Relaxed structures: amorphous Ge39Bi38La23 oxide

A learned potential made each cell by melting and quenching, and DFT then relaxed it at 0 K.

A cell of the glass, with its volume free (Bi14Ge14La8O61), relaxed in r2SCAN+rVV10:
97
Lattice="11.5095 0 0 0 11.5095 0 0 0 11.5095" pbc="T T T"
O 3.196 5.93 0.118
La 10.064 7.204 0.249
La 4.197 3.656 0.514
O 9.794 0.534 0.618
O 5.966 2.218 0.641
O 8.257 3.468 0.637
La 0.471 1.461 0.787
Ge 6.583 9.869 0.764
Ge 9.43 10.392 0.901
O 5.977 5.32 1.167
O 3.301 1.172 1.347
Ge 7.522 4.743 1.692
La 4.684 7.243 1.689
O 5.137 9.664 1.729
Bi 1.264 5.218 1.754
O 10.459 9.257 1.761
O 0.326 7.065 1.929
O 7.91 10.209 1.88
Bi 7.411 1.598 1.995
O 8.769 5.91 2.04
Bi 1.071 9.251 2.141
O 11.308 3.054 2.403
O 0.689 11.429 2.714
O 3.206 5.735 2.784
Ge 4.053 1.361 2.966
O 5.732 0.789 3.144
O 3.97 3.096 3.136
O 7.344 3.563 3.069
O 6.309 7.834 3.403
O 3.304 8.521 3.402
O 3.414 0.172 4.101
Ge 0.272 3.167 4.065
O 1.058 4.772 4.089
La 5.184 9.963 4.233
O 0.737 8.83 4.351
Bi 9.05 4.938 4.482
O 1.543 2.151 4.63
Bi 3.173 4.775 4.636
O 5.653 5.371 4.589
Bi 1.321 0.04 4.788
Ge 6.324 6.976 4.927
Ge 2.367 8.32 4.88
O 10.399 3.262 5.142
O 10.595 6.359 5.138
Bi 9.736 8.37 5.212
Bi 5.996 3.366 5.532
O 7.985 6.763 5.605
O 2.542 6.777 5.728
O 5.437 8.069 5.943
O 3.047 9.487 6.023
O 6.093 11.144 6.051
O 7.92 3.862 6.195
O 11.009 0.623 6.539
O 8.576 9.701 6.613
Bi 0.111 6.12 7.01
O 2.25 0.907 7.142
O 10.689 8.097 7.134
O 5.431 4.665 7.214
Ge 7.327 10.759 7.191
La 9.601 2.408 7.297
O 5.157 2.063 7.558
O 10 4.944 7.699
Bi 3.842 7.851 7.674
Bi 4.052 0.005 7.761
Ge 0.674 0.653 7.841
O 7.992 0.697 7.94
O 2.779 3.795 8.129
La 7.738 5.561 8.238
Ge 4.467 3.582 8.284
O 6.484 9.989 8.642
O 0.558 10.594 8.619
O 5.788 7.168 8.843
Bi 9.94 9.5 8.76
O 0.07 1.947 8.853
O 2.26 6.723 8.852
O 8.407 7.828 9.003
O 3.061 9.695 9.04
O 8.355 3.182 9.307
Ge 6.811 8.435 9.469
Bi 0.995 3.886 9.565
O 4.164 0.879 9.772
La 6.547 1.591 9.841
O 5.246 3.677 9.853
Ge 1.472 9.644 9.949
O 0.002 8.567 9.986
O 8.881 5.585 10.468
Ge 2.066 6.805 10.584
Ge 9.197 3.886 10.706
O 0.553 5.949 10.941
O 10.798 3.345 11.02
O 9.033 9.428 11
O 1.526 10.992 11.146
O 2.015 3.077 11.193
O 6.431 8.414 11.229
O 2.269 8.45 11.221
O 6.391 11.259 11.281
Bi 3.795 11.095 11.421

A cell of the glass, with its volume free (Bi13Ge14La9O61), relaxed in r2SCAN+rVV10:
97
Lattice="11.4975 0 0 0 11.4975 0 0 0 11.4975" pbc="T T T"
O 2.69 5.527 0.04
Ge 0.955 5.132 0.141
O 9.705 4.431 0.339
O 11.161 10.321 0.425
Ge 4.23 10.974 0.374
O 7.891 2.116 0.856
O 9.2 8.335 0.903
O 2.594 10.545 1.06
Bi 6.673 4.336 1.221
O 1.159 1.311 1.274
La 10.388 2.568 1.375
O 5.079 5.816 1.439
O 5.35 11.388 1.617
O 0.357 5.155 1.754
O 3.084 3.701 1.862
Ge 3.415 5.482 1.881
La 9.697 6.176 1.931
O 2.539 7.054 2.138
Ge 1.744 0.053 2.37
O 5.763 2.868 2.62
La 10.068 9.998 2.564
Bi 6.986 1.1 2.74
O 11.291 7.942 2.775
O 9.073 4.075 3.02
O 0.555 10.695 3.216
O 9.87 1.078 3.256
O 7.902 6.941 3.289
Ge 1.434 7.76 3.313
O 3.042 0.495 3.452
O 3.713 5.249 3.762
O 8.031 9.869 3.768
Bi 4.44 10.23 3.9
La 3.903 2.623 4.048
O 2.362 8.944 4.211
Ge 7.692 8.284 4.355
O 5.518 0.521 4.532
Ge 8.563 3.652 4.624
O 7.508 2.27 4.698
O 1.147 6.635 4.749
O 5.977 8.322 4.92
Ge 10.186 1.291 4.968
Ge 2.569 5.636 5.058
Bi 5.711 5.899 5.326
O 0.421 1.097 5.446
O 2.013 4.025 5.409
O 10.019 3.014 5.465
O 7.954 4.956 5.631
O 8.734 7.931 5.801
O 9.248 0.216 5.984
O 4.205 9.811 6.033
O 3.618 6.593 6.066
O 5.117 3.924 6.182
Bi 9.76 6.08 6.407
O 11.303 9.857 6.446
La 6.956 0.751 6.461
O 3.341 1.9 6.459
La 2.036 8.642 6.567
Ge 5.501 8.723 6.792
Ge 0.398 11.436 6.806
O 6.105 7.043 7.143
Bi 1.457 2.997 7.181
O 6.742 9.927 7.156
O 2.024 11.057 7.306
Ge 4.436 2.896 7.437
La 9.102 9.498 7.533
O 0.222 4.861 7.936
O 11.002 7.545 7.854
O 11.196 1.154 7.98
O 5.636 1.866 8.172
O 4.174 8.794 8.187
O 8.814 5.841 8.266
O 2.176 7.04 8.502
O 8.319 0.425 8.594
O 3.214 3.538 8.572
Bi 3.798 10.935 8.595
Ge 0.584 6.419 8.682
Bi 6.758 5.499 9.027
Ge 9.934 0.634 9.162
O 10.66 10.515 9.308
O 7.852 3.34 9.406
La 9.96 4.107 9.686
O 8.394 8.838 9.783
O 2.285 9.901 9.765
O 5.581 7.192 9.918
Bi 3.56 7.901 10.171
Bi 6.866 1.795 10.375
O 0.101 6.218 10.427
O 10.198 1.666 10.525
O 3.772 0.774 10.742
Bi 10.397 8.666 10.661
O 0.816 3.563 10.85
O 4.853 9.731 10.807
Bi 1.041 11.434 10.789
O 7.729 6.079 10.898
La 3.207 3.039 11.132
O 5.571 3.451 11.076
Bi 7.024 8.087 11.3

A cell of the glass, with its volume free (Bi14Ge14La8O61), relaxed in r2SCAN+rVV10:
97
Lattice="11.5725 0 0 0 11.5725 0 0 0 11.5725" pbc="T T T"
O 7.526 9.987 0.211
Ge 10.047 4.822 0.29
O 2.641 3.818 0.357
Bi 7.122 5.31 0.375
O 3.802 9.358 0.35
O 5.872 0.622 0.502
La 10.258 1.113 0.546
O 5.7 3.344 0.524
O 5.901 7.366 0.545
La 11.111 8.656 0.608
O 3.251 6.473 0.962
O 10.984 3.604 1.053
Ge 4.332 7.869 1.134
O 0.975 1.531 1.208
O 0.452 6.476 1.315
Ge 6.469 2.052 1.394
O 9.068 5.825 1.422
La 2.759 11.315 1.64
O 8.188 2.016 1.672
O 0.968 9.986 1.742
O 9.79 10.482 1.655
Ge 8.12 10.062 1.917
Bi 3.784 4.431 2.059
O 7.773 8.507 2.589
O 4.307 8.097 2.897
O 10.507 1.205 3.003
O 2.968 2.589 3.007
O 7.464 11.221 3.044
O 5.825 2.213 3.076
O 2.012 4.943 3.131
O 4.65 11.158 3.1
La 0.243 3.243 3.198
O 10.778 8.219 3.167
Bi 1.326 6.974 3.335
La 9.106 6.837 3.608
La 11.316 10.509 3.732
Bi 8.573 1.463 3.909
Bi 5.742 9.226 3.999
O 1.887 11.458 3.954
Ge 5.227 0.872 4.08
O 9.524 3.787 4.16
O 11.372 5.786 4.504
Ge 2.964 2.965 4.746
O 6.872 7.521 4.985
O 3.966 1.517 5.217
O 9.662 0.001 5.404
O 6.422 0.75 5.364
O 1.365 2.846 5.409
O 3.945 4.204 5.496
O 1.118 9.392 5.593
O 1.982 6.455 5.673
O 4.414 10.068 5.741
Ge 9.312 4.249 5.825
O 8.694 5.927 5.915
Bi 2.587 11.138 5.883
Ge 0.409 5.689 6.233
Ge 7.107 6.657 6.476
O 8.145 3.268 6.618
La 5.741 3.036 6.7
O 10.79 4.399 6.78
O 5.917 5.465 6.832
O 11.291 7.196 7.04
Ge 9.49 0.315 7.113
Ge 0.956 8.475 7.071
Bi 3.412 5.91 7.208
Bi 6.181 11.024 7.225
O 7.846 0.875 7.634
O 1.428 4.99 7.685
O 4.814 0.905 7.815
O 2.46 7.974 7.815
O 10.522 1.457 7.899
O 7.586 7.631 7.856
O 9.417 10.311 7.936
Bi 1.262 2.83 7.988
O 0.523 9.709 8.289
O 3.438 3.224 8.433
O 6.435 3.127 8.928
Bi 9.465 6.554 8.894
Bi 8.512 2.63 8.959
Ge 10.583 9.928 9.185
O 4.366 7.669 9.572
O 6.119 10.718 9.6
Bi 4.647 2.008 9.744
Bi 2.923 9.172 9.741
O 9.892 8.409 9.83
La 6.461 8.285 9.982
O 0.68 2.846 10.133
O 7.833 6.433 10.3
O 8.286 0.971 10.529
O 10.798 5.826 10.618
O 10.912 10.804 10.632
O 1.38 8.096 10.68
Ge 6.993 11.442 10.915
O 2.875 1.065 10.972
O 8.702 3.95 11.067
Bi 1.564 5.971 11.121
Ge 1.758 2.349 11.429

A cell of the glass, with its volume free (Bi14Ge14La8O61), relaxed in r2SCAN+rVV10:
97
Lattice="11.4267 0 0 0 11.4267 0 0 0 11.4267" pbc="T T T"
Bi 0.864 2.466 0.098
O 7.844 0.572 0.787
Ge 1.007 10.416 0.773
O 10.102 2.115 0.925
O 7.843 9.174 0.939
Ge 7.797 4.064 1.095
O 5.26 10.614 1.053
Ge 10.696 6.051 1.296
O 2.671 10.554 1.312
O 9.177 5.122 1.433
Ge 4.622 6.014 1.366
O 3.011 7.037 1.356
O 5.578 7.487 1.422
Ge 6.947 10.569 1.411
O 6.451 5.043 1.634
O 10.048 7.629 1.663
Bi 3.896 1.08 1.924
O 11.224 10.2 1.948
Ge 8.894 1.443 1.959
Bi 3.917 9.019 2.258
O 7.884 2.865 2.409
La 7.706 7.231 2.423
O 2.023 1.914 2.613
O 0.308 5.669 2.64
O 4.132 5.109 2.815
O 7.028 10.883 3.187
O 9.34 0.679 3.426
O 4.959 2.309 3.638
O 2.067 8.41 3.641
La 11.167 8.572 3.628
O 3.969 11.243 3.636
Bi 10.396 4.045 3.895
O 8.678 8.865 3.882
La 2.347 6.049 4.082
Bi 5.879 4.182 4.154
O 9.043 5.752 4.198
Ge 8.611 10.624 4.218
O 6.42 6.984 4.443
Bi 2.326 2.353 4.683
O 1.006 4.111 4.799
O 10.339 10.392 4.906
Bi 5.731 0.523 4.992
O 5.333 9.603 5.224
O 0.466 1.455 5.41
Bi 3.071 10.026 5.468
O 4.251 4.559 5.632
O 3.863 7.369 5.637
Ge 5.562 7.915 5.659
O 7.835 11.1 5.725
O 6.916 3.077 5.912
O 9.817 3.496 5.861
Bi 8.585 7.028 5.893
O 10.746 7.377 5.855
Ge 11.231 11.384 6.022
O 3.785 0.516 6.308
O 1.613 6.617 6.391
O 1.015 10.191 6.512
Ge 8.299 3.653 6.78
O 6.346 7.534 7.154
Ge 2.944 7.382 7.286
Ge 4.025 4.479 7.378
O 8.225 5.361 7.363
O 10.251 0.248 7.456
La 0.2 3.06 7.51
O 2.636 3.436 7.519
Ge 0.096 7.12 7.471
O 3.741 8.999 7.569
Bi 8.277 10.439 7.842
O 11.175 5.463 8.073
O 3.828 6.097 8.145
O 1.383 1.094 8.211
O 9.031 3.064 8.266
Bi 3.41 1.346 8.416
O 5.279 3.979 8.548
O 1.594 7.837 8.487
O 10.492 8.192 8.489
O 7.41 0.678 8.597
La 0.608 10.366 8.897
Ge 4.309 9.549 9.246
O 6.032 9.414 9.254
La 6.059 6.987 9.381
Bi 9.503 5.075 9.483
O 3.187 10.832 9.518
O 11.098 2.927 9.846
O 9.709 10.596 9.822
La 9.016 1.444 10.029
O 8.174 6.83 10.165
O 3.926 8.141 10.251
O 2.969 2.62 10.503
Bi 4.976 3.366 10.578
Bi 2.086 7.087 10.696
La 9.632 8.559 10.82
O 7.696 3.527 10.888
O 0.758 0.351 11.08
O 4.481 5.381 11.11
O 11.192 6.082 11.064
O 0.919 8.979 11.074

A cell of the glass, with its volume free (Bi14Ge15La8O63), relaxed in r2SCAN+rVV10:
100
Lattice="11.688 0 0 0 11.688 0 0 0 11.688" pbc="T T T"
O 2.013 7.784 0.118
Bi 11.092 6.146 0.406
O 1.344 10.474 0.387
Ge 1.38 3.422 0.537
La 3.292 0.144 0.615
O 5.031 2.045 0.619
O 11.409 3.979 0.653
O 10.558 8.627 0.753
O 7.633 8.982 1.08
Bi 2.913 6.053 1.17
O 5.603 11.038 1.525
O 11.201 1.298 1.835
O 9.406 5.568 1.839
Bi 1.144 8.969 1.814
Ge 9.223 9.119 1.789
La 9.545 2.998 1.851
O 2.319 3.839 1.969
Bi 5.521 8.984 2.048
O 0.865 6.309 2.192
O 3.206 9.832 2.401
O 9.501 10.739 2.378
O 7.982 1.595 2.707
O 5.589 3.893 2.718
La 5.744 1.607 2.883
O 3.361 0.959 2.991
O 6.78 6.489 2.967
Ge 8.539 6.425 3.134
O 9.33 8.005 3.191
Ge 11.619 0.707 3.396
O 0.808 10.885 3.374
Ge 5.694 5.273 3.704
O 10.633 3.577 3.924
O 6.806 9.528 3.921
Bi 2.841 3.082 3.956
O 4.077 5.945 3.963
Bi 8.464 11.445 4.083
Bi 2.811 10.925 4.242
O 1.03 1.815 4.315
La 11.54 5.944 4.333
O 10.346 0.743 4.618
O 9.037 5.861 4.699
O 4.209 8.806 4.836
O 1.331 4.265 5.132
O 1.773 7.359 5.189
O 4.822 2.39 5.255
Ge 11.629 3.113 5.311
Ge 5.694 9.63 5.262
O 9.587 10.069 5.347
O 6.264 4.944 5.363
O 5.33 11.312 5.57
Bi 3.738 6.89 5.888
O 11.054 7.528 6.213
Ge 5.345 3.653 6.343
Bi 9.005 8.28 6.252
O 1.024 9.953 6.403
Bi 8.442 4.22 6.484
O 10.794 4.407 6.506
Ge 0.957 8.22 6.564
O 6.357 8.688 6.623
O 11.61 2.035 6.716
La 10.988 11.306 6.939
O 4.03 4.6 7.018
O 6.651 3.091 7.321
O 2.746 0.8 7.354
Bi 4.804 0.421 7.648
O 8.157 5.784 7.921
O 9.563 9.578 7.855
O 1.866 7.684 7.954
O 4.273 10.029 8.056
Ge 5.692 9.002 8.26
O 9.187 2.739 8.387
Bi 11.326 3.37 8.426
Ge 1.895 1.198 8.869
O 5.017 7.491 8.885
O 0.097 1.081 8.976
O 1.983 2.969 8.967
O 6.968 9.685 9.161
Bi 3.407 4.647 9.254
O 4.742 3.048 9.487
O 0.017 9.803 9.576
Ge 8.281 5.637 9.683
La 2.183 9.205 9.775
Bi 9.806 8.918 9.862
Ge 8.492 2.622 10.013
O 2.299 11.59 9.957
O 9.955 5.762 10.123
O 4.899 0.299 10.221
O 7.137 1.515 10.254
O 7.675 4.138 10.409
O 7.315 6.904 10.463
Ge 5.425 1.949 10.628
Ge 5.572 7.199 10.584
O 9.261 10.747 10.756
O 4.574 5.863 11.064
La 11.318 0.183 11.225
O 9.674 2.117 11.17
La 6.964 10.789 11.157
O 2.036 4.809 11.262
O 5.213 8.72 11.404
O 1.624 1.82 11.675

A cell of the glass, with its volume free (Bi13Ge14La9O61), relaxed in r2SCAN+rVV10:
97
Lattice="11.5907 0 0 0 11.5907 0 0 0 11.5907" pbc="T T T"
La 1.153 10.835 0.106
La 6.912 8.17 0.236
Ge 8.839 10.814 0.376
O 4.035 3.185 0.452
O 0.116 8.64 0.572
Bi 9.727 2.276 0.735
Bi 6.261 4.144 0.738
O 1.961 6.31 0.67
O 3.487 0.267 0.87
O 5.736 10.191 1.1
O 7.019 6.1 1.261
O 8.378 0.604 1.395
O 8.57 9.431 1.423
O 8.154 3.437 1.547
O 2.884 9.301 1.529
Bi 2.699 2.133 1.679
Bi 3.597 7.21 1.747
Ge 4.151 10.494 1.789
O 0.68 0.153 2.365
O 10.485 6.638 2.596
O 5.898 4.043 2.843
O 3.189 4.771 2.782
La 8.602 5.402 2.818
Bi 11.33 8.524 2.828
O 1.559 7.39 3.317
La 7.343 10.688 3.321
Bi 1.083 5.341 3.378
O 6.472 8.492 3.388
O 4.466 10.882 3.45
O 10.537 2.037 3.6
O 9.749 10.814 3.628
Ge 11.135 0.334 3.657
Ge 4.585 4.662 3.845
O 4.929 6.336 4.385
O 10.437 4.739 4.576
Ge 6.358 7.385 4.712
O 6.941 1.173 4.795
O 7.771 6.341 4.859
Ge 10.477 3.052 5.039
O 10.543 8.512 5.007
Bi 4.617 1.094 5.093
O 4.554 3.732 5.328
O 2.026 5.209 5.273
Bi 3.629 9.541 5.339
O 11.4 11.426 5.352
O 8.265 10.046 5.504
Ge 10.083 10.14 5.55
O 2.865 11.463 5.746
O 5.426 10.624 5.791
O 0.399 2.722 5.855
O 8.979 2.966 5.951
Ge 7.65 1.801 6.249
La 9.905 6.597 6.186
O 5.822 8.068 6.275
O 0.627 7.122 6.824
Ge 1.826 5.848 6.876
Bi 5.297 5.149 6.955
O 4.851 1.166 7.229
O 6.669 3.033 7.151
Bi 6.99 9.797 7.192
O 10.4 10.017 7.33
O 8.242 0.691 7.448
O 8.371 7.86 7.456
O 2.659 9.261 7.502
Ge 0.549 2.992 7.597
O 3.379 6.297 7.597
O 1.021 4.653 7.931
La 2.904 0.02 8.166
O 1.838 2.115 8.342
O 10.661 2.446 8.311
O 9.753 5.543 8.339
Bi 0.633 8.9 8.291
Ge 5.327 2.345 8.441
O 4.482 3.901 8.468
O 6.976 5.427 8.689
Ge 7.718 7.004 8.833
La 8.531 3.403 8.898
La 10.107 0.194 8.985
La 4.136 8.111 9.258
O 0.834 10.971 9.31
O 6.464 8.099 9.4
O 4.704 10.462 9.487
O 6.597 2.037 9.605
O 4.046 1.629 9.678
Ge 10.09 5.882 10.044
O 0.097 6.58 10.114
Bi 2.735 3.261 10.152
O 8.811 7.133 10.287
O 2.006 8.494 10.253
O 9.057 1.768 10.45
O 7.774 10.597 10.548
Bi 5.795 0.197 10.777
O 9.692 4.463 10.933
Ge 1.048 7.452 11.312
O 10.453 11.135 11.362
O 1.52 1.957 11.537
O 4.621 7.464 11.468
